Relaxed structures from a DFT study of AlH(N(CH3)2)2 adsorbed on Al/Sc-terminated Al3Sc(111)

They can include metastable forms and reference structures, such as a clean host or a free molecule. Learned potentials proposed many of the starting structures, and made any amorphous part.

A slab (Al49C4H13N2Sc16), relaxed in rev-vdW-DF2 with the first 32 atoms held:
84
Lattice="11.5808 0 0 -5.7904 10.0292 0 0 0 25" pbc="T T F"
Sc 0 0 6
Al 2.895 0 6
Sc 5.79 0 6
Al 8.686 0 6
Al -1.448 2.507 6
Al 1.448 2.507 6
Al 4.343 2.507 6
Al 7.238 2.507 6
Sc -2.895 5.015 6
Al 0 5.015 6
Sc 2.895 5.015 6
Al 5.79 5.015 6
Al -4.343 7.522 6
Al -1.448 7.522 6
Al 1.448 7.522 6
Al 4.343 7.522 6
Al 1.448 0.836 8.364
Al 4.343 0.836 8.364
Al 7.238 0.836 8.364
Al 10.133 0.836 8.364
Sc 0 3.343 8.364
Al 2.895 3.343 8.364
Sc 5.79 3.343 8.364
Al 8.686 3.343 8.364
Al -1.448 5.85 8.364
Al 1.448 5.85 8.364
Al 4.343 5.85 8.364
Al 7.238 5.85 8.364
Sc -2.895 8.358 8.364
Al 0 8.358 8.364
Sc 2.895 8.358 8.364
Al 5.79 8.358 8.364
Sc 8.687 1.676 10.734
Al -1.429 4.179 10.743
Al 1.424 4.185 10.74
Sc -0.008 6.692 10.72
Sc 5.787 6.687 10.726
Al -4.332 9.187 10.747
Al 4.307 9.172 10.749
Al -0.012 1.708 10.762
Sc 2.867 1.686 10.797
Al 5.784 1.708 10.773
Al 4.364 4.162 10.762
Al 7.21 4.163 10.77
Al -2.902 6.728 10.772
Al 2.894 6.733 10.759
Al -1.481 9.187 10.765
Al 1.462 9.184 10.761
Sc -2.88 5.007 13.046
Sc 2.908 5.028 13.023
Sc 5.783 10.005 13.048
Sc -0.001 10.027 13.064
Al -1.431 2.51 13.168
Al 0.025 4.971 13.16
Al -4.306 7.508 13.228
Al 1.464 7.537 13.245
Al 4.312 7.525 13.246
Al -2.901 9.944 13.175
Al 2.877 9.975 13.205
Al 7.239 2.515 13.261
Al 4.404 2.566 13.252
Al 5.806 5 13.256
Al -1.45 7.517 13.271
Al 1.525 2.536 13.652
H -5.714 9.908 15.085
Al -0.429 1.425 15.453
N 1.253 2.375 15.704
H 2.337 0.553 15.931
H 0.418 4.322 15.937
H 3.267 2.029 16.327
H 2.156 4.207 16.327
C 2.273 1.55 16.393
C 1.185 3.681 16.394
H 8.085 0.453 16.719
H 3.754 9.456 16.66
N 9.945 1.498 16.797
H 8.349 2.896 16.975
C 9.121 0.341 17.104
H -1.598 3.596 17.069
C 9.382 2.717 17.345
H 2.015 1.427 17.459
H 0.941 3.54 17.462
H 9.049 0.185 18.199
H 9.329 2.676 18.451

A slab (Al49C4H13N2Sc16), relaxed in rev-vdW-DF2 with the first 32 atoms held:
84
Lattice="11.5808 0 0 -5.7904 10.0292 0 0 0 25" pbc="T T F"
Sc 0 0 6
Al 2.895 0 6
Sc 5.79 0 6
Al 8.686 0 6
Al -1.448 2.507 6
Al 1.448 2.507 6
Al 4.343 2.507 6
Al 7.238 2.507 6
Sc -2.895 5.015 6
Al 0 5.015 6
Sc 2.895 5.015 6
Al 5.79 5.015 6
Al -4.343 7.522 6
Al -1.448 7.522 6
Al 1.448 7.522 6
Al 4.343 7.522 6
Al 1.448 0.836 8.364
Al 4.343 0.836 8.364
Al 7.238 0.836 8.364
Al 10.133 0.836 8.364
Sc 0 3.343 8.364
Al 2.895 3.343 8.364
Sc 5.79 3.343 8.364
Al 8.686 3.343 8.364
Al -1.448 5.85 8.364
Al 1.448 5.85 8.364
Al 4.343 5.85 8.364
Al 7.238 5.85 8.364
Sc -2.895 8.358 8.364
Al 0 8.358 8.364
Sc 2.895 8.358 8.364
Al 5.79 8.358 8.364
Sc 2.892 1.671 10.724
Sc 8.681 1.676 10.723
Al 1.425 4.171 10.749
Al 4.364 4.16 10.743
Sc 5.781 6.688 10.732
Al 1.456 9.202 10.733
Al 4.314 9.194 10.747
Al -0.003 1.712 10.774
Al 5.782 1.72 10.759
Al -1.428 4.176 10.761
Al 7.211 4.167 10.765
Al -2.895 6.724 10.774
Sc 0.02 6.703 10.797
Al 2.898 6.721 10.761
Al -4.326 9.178 10.769
Al -1.481 9.172 10.765
Sc 5.767 0.015 13.021
Sc 2.895 4.991 13.046
Sc 5.767 10.022 13.049
Sc 8.679 5.013 13.062
Al 1.413 2.486 13.243
Al 4.367 2.517 13.23
Al -0.012 4.928 13.167
Al 5.795 4.959 13.204
Al 4.325 7.519 13.17
Al 2.852 9.983 13.154
Al -1.446 2.511 13.262
Al 7.22 2.514 13.259
Al -4.345 7.537 13.256
Al -1.515 7.573 13.259
Al -2.926 10.016 13.256
Al 1.363 7.559 13.632
H 2.804 4.904 15.086
Al 3.304 6.454 15.451
N 1.617 7.397 15.687
H 0.545 5.568 15.915
H 2.434 9.352 15.924
H -0.398 7.038 16.3
H 0.694 9.222 16.298
C 0.599 6.566 16.373
C 1.669 8.705 16.376
H 4.948 4.485 16.654
H 6.388 5.54 16.694
N 4.508 6.548 16.796
H 6.079 7.977 16.959
C 5.358 5.408 17.092
H 4.433 8.645 17.072
C 5.054 7.778 17.339
H 0.852 6.45 17.442
H 1.903 8.569 17.446
H 5.448 5.253 18.186
H 5.119 7.736 18.445

A slab (Al49C4H13N2Sc16), relaxed in rev-vdW-DF2 with the first 32 atoms held:
84
Lattice="11.5808 0 0 -5.7904 10.0292 0 0 0 25" pbc="T T F"
Sc 0 0 6
Al 2.895 0 6
Sc 5.79 0 6
Al 8.686 0 6
Al -1.448 2.507 6
Al 1.448 2.507 6
Al 4.343 2.507 6
Al 7.238 2.507 6
Sc -2.895 5.015 6
Al 0 5.015 6
Sc 2.895 5.015 6
Al 5.79 5.015 6
Al -4.343 7.522 6
Al -1.448 7.522 6
Al 1.448 7.522 6
Al 4.343 7.522 6
Al 1.448 0.836 8.364
Al 4.343 0.836 8.364
Al 7.238 0.836 8.364
Al 10.133 0.836 8.364
Sc 0 3.343 8.364
Al 2.895 3.343 8.364
Sc 5.79 3.343 8.364
Al 8.686 3.343 8.364
Al -1.448 5.85 8.364
Al 1.448 5.85 8.364
Al 4.343 5.85 8.364
Al 7.238 5.85 8.364
Sc -2.895 8.358 8.364
Al 0 8.358 8.364
Sc 2.895 8.358 8.364
Al 5.79 8.358 8.364
Sc 2.887 1.675 10.723
Sc 8.679 1.679 10.712
Al -1.42 4.168 10.735
Al 4.356 4.179 10.748
Al 7.208 4.169 10.736
Al -2.888 6.719 10.745
Sc -0.004 6.691 10.712
Al -0.009 1.688 10.778
Al 5.78 1.719 10.774
Al 1.412 4.166 10.761
Al 2.888 6.724 10.758
Sc 5.81 6.699 10.793
Al -4.355 9.207 10.781
Al -1.491 9.175 10.766
Al 1.455 9.181 10.756
Al 4.335 9.181 10.825
Sc 2.891 5.025 13.047
Sc 8.674 5.003 13.001
Sc -0.037 10.023 13.049
Al -1.439 2.599 13.137
Al 5.768 4.934 13.135
Al -2.926 9.969 13.145
Al 2.796 10.003 13.134
Al 1.427 2.586 13.174
Al -0.01 5.01 13.243
Al -1.467 7.493 13.205
Al 1.444 7.533 13.248
Sc 11.533 0.055 13.277
Al 4.331 2.519 13.272
Al 7.21 2.503 13.261
Al 4.293 7.551 13.278
Al -4.27 7.505 13.623
N 11.402 0.222 15.617
N 7.1 7.364 15.688
Al 5.418 8.347 15.654
H 9.27 0.277 15.834
H 1.911 0.594 15.83
H 5.904 5.594 15.799
H 10.075 1.864 15.945
H 7.66 5.32 15.998
H -2.969 8.842 15.967
C 10.169 0.792 16.207
H 0.867 1.99 16.154
C 6.828 6.012 16.228
C 0.955 0.893 16.276
H -2.472 7.187 16.36
C -3.313 7.901 16.416
H 4.475 7.846 16.846
H 10.18 0.703 17.311
H 6.702 6.055 17.325
H 0.982 0.677 17.364
H -3.555 8.073 17.48

A slab (Al49C4H13N2Sc16), relaxed in rev-vdW-DF2 with the first 32 atoms held:
84
Lattice="11.5808 0 0 -5.7904 10.0292 0 0 0 25" pbc="T T F"
Sc 0 0 6
Al 2.895 0 6
Sc 5.79 0 6
Al 8.686 0 6
Al -1.448 2.507 6
Al 1.448 2.507 6
Al 4.343 2.507 6
Al 7.238 2.507 6
Sc -2.895 5.015 6
Al 0 5.015 6
Sc 2.895 5.015 6
Al 5.79 5.015 6
Al -4.343 7.522 6
Al -1.448 7.522 6
Al 1.448 7.522 6
Al 4.343 7.522 6
Al 1.448 0.836 8.364
Al 4.343 0.836 8.364
Al 7.238 0.836 8.364
Al 10.133 0.836 8.364
Sc 0 3.343 8.364
Al 2.895 3.343 8.364
Sc 5.79 3.343 8.364
Al 8.686 3.343 8.364
Al -1.448 5.85 8.364
Al 1.448 5.85 8.364
Al 4.343 5.85 8.364
Al 7.238 5.85 8.364
Sc -2.895 8.358 8.364
Al 0 8.358 8.364
Sc 2.895 8.358 8.364
Al 5.79 8.358 8.364
Sc 8.68 1.67 10.722
Al 4.356 4.166 10.748
Sc -0.004 6.687 10.732
Sc 5.784 6.682 10.718
Al -0.013 1.692 10.757
Sc 2.869 1.687 10.772
Al 5.781 1.699 10.758
Al -1.426 4.163 10.762
Al 1.413 4.177 10.752
Al 7.199 4.157 10.773
Al -2.897 6.714 10.773
Al 2.895 6.727 10.759
Al -4.323 9.184 10.776
Al -1.47 9.179 10.752
Al 1.469 9.18 10.763
Al 4.315 9.172 10.762
Sc 2.905 5.021 13.022
Sc -2.885 5.001 13.052
Sc -0.002 10.025 13.055
Sc 5.786 10.003 13.077
Al -1.402 2.511 13.166
Al 4.386 2.538 13.168
Al 0.026 4.989 13.228
Al 1.471 7.54 13.245
Al 7.254 7.49 13.22
Al -2.89 9.967 13.19
Al 2.874 9.987 13.226
Al 7.23 2.507 13.267
Al 5.795 4.985 13.252
Al -1.462 7.52 13.257
Al 4.321 7.516 13.251
Al 1.425 2.567 13.673
H 5.686 10.011 15.121
Al 1.492 0.303 15.479
N 1.544 2.232 15.724
H 3.662 2.421 15.89
H -0.565 2.315 16.026
H 2.749 3.908 16.27
C 2.746 2.805 16.364
H 0.298 3.836 16.387
C 0.356 2.735 16.455
H -3.627 7.183 16.677
H 6.336 7.94 16.685
N -3.643 9.314 16.823
H -1.63 8.624 16.924
H 3.952 0.355 17.104
C -4.229 8.014 17.104
C -2.293 9.412 17.345
H 2.772 2.552 17.439
H 0.414 2.452 17.521
H -4.3 7.839 18.196
H -2.278 9.295 18.447

A slab (Al49C4H13N2Sc16), relaxed in rev-vdW-DF2 with the first 32 atoms held:
84
Lattice="11.5808 0 0 -5.7904 10.0292 0 0 0 25" pbc="T T F"
Sc 0 0 6
Al 2.895 0 6
Sc 5.79 0 6
Al 8.686 0 6
Al -1.448 2.507 6
Al 1.448 2.507 6
Al 4.343 2.507 6
Al 7.238 2.507 6
Sc -2.895 5.015 6
Al 0 5.015 6
Sc 2.895 5.015 6
Al 5.79 5.015 6
Al -4.343 7.522 6
Al -1.448 7.522 6
Al 1.448 7.522 6
Al 4.343 7.522 6
Al 1.448 0.836 8.364
Al 4.343 0.836 8.364
Al 7.238 0.836 8.364
Al 10.133 0.836 8.364
Sc 0 3.343 8.364
Al 2.895 3.343 8.364
Sc 5.79 3.343 8.364
Al 8.686 3.343 8.364
Al -1.448 5.85 8.364
Al 1.448 5.85 8.364
Al 4.343 5.85 8.364
Al 7.238 5.85 8.364
Sc -2.895 8.358 8.364
Al 0 8.358 8.364
Sc 2.895 8.358 8.364
Al 5.79 8.358 8.364
Sc 8.688 1.676 10.734
Al -1.428 4.18 10.743
Al 1.424 4.185 10.74
Sc -0.008 6.692 10.72
Sc 5.788 6.687 10.726
Al -4.333 9.188 10.748
Al 4.308 9.172 10.75
Al -0.011 1.708 10.763
Sc 2.868 1.687 10.796
Al 5.784 1.708 10.773
Al 4.364 4.163 10.761
Al 7.21 4.164 10.77
Al -2.901 6.729 10.773
Al 2.894 6.733 10.758
Al -1.481 9.187 10.765
Al 1.463 9.185 10.761
Sc -2.88 5.008 13.046
Sc 2.91 5.029 13.022
Sc -0.001 10.028 13.064
Sc 5.783 10.007 13.051
Al -1.429 2.511 13.169
Al 4.407 2.568 13.248
Al 0.026 4.971 13.16
Al -4.306 7.509 13.229
Al 1.464 7.538 13.245
Al 4.313 7.526 13.247
Al -2.901 9.943 13.173
Al 2.876 9.976 13.205
Al 7.24 2.516 13.261
Al 5.807 5.001 13.256
Al -1.449 7.518 13.271
Al 1.531 2.534 13.644
H -5.717 9.917 15.092
Al -0.417 1.441 15.455
N 1.274 2.377 15.698
H 2.339 0.544 15.923
H 0.465 4.337 15.933
H 3.288 2.01 16.307
H 2.205 4.199 16.31
C 2.289 1.543 16.382
C 1.227 3.686 16.386
H 8.075 0.537 16.713
H 3.72 9.506 16.654
N 9.96 1.537 16.799
H 8.396 2.971 16.978
C 9.108 0.399 17.101
H -1.535 3.633 17.079
C 9.424 2.768 17.35
H 2.038 1.427 17.451
H 0.99 3.551 17.456
H 9.029 0.241 18.195
H 9.367 2.724 18.456
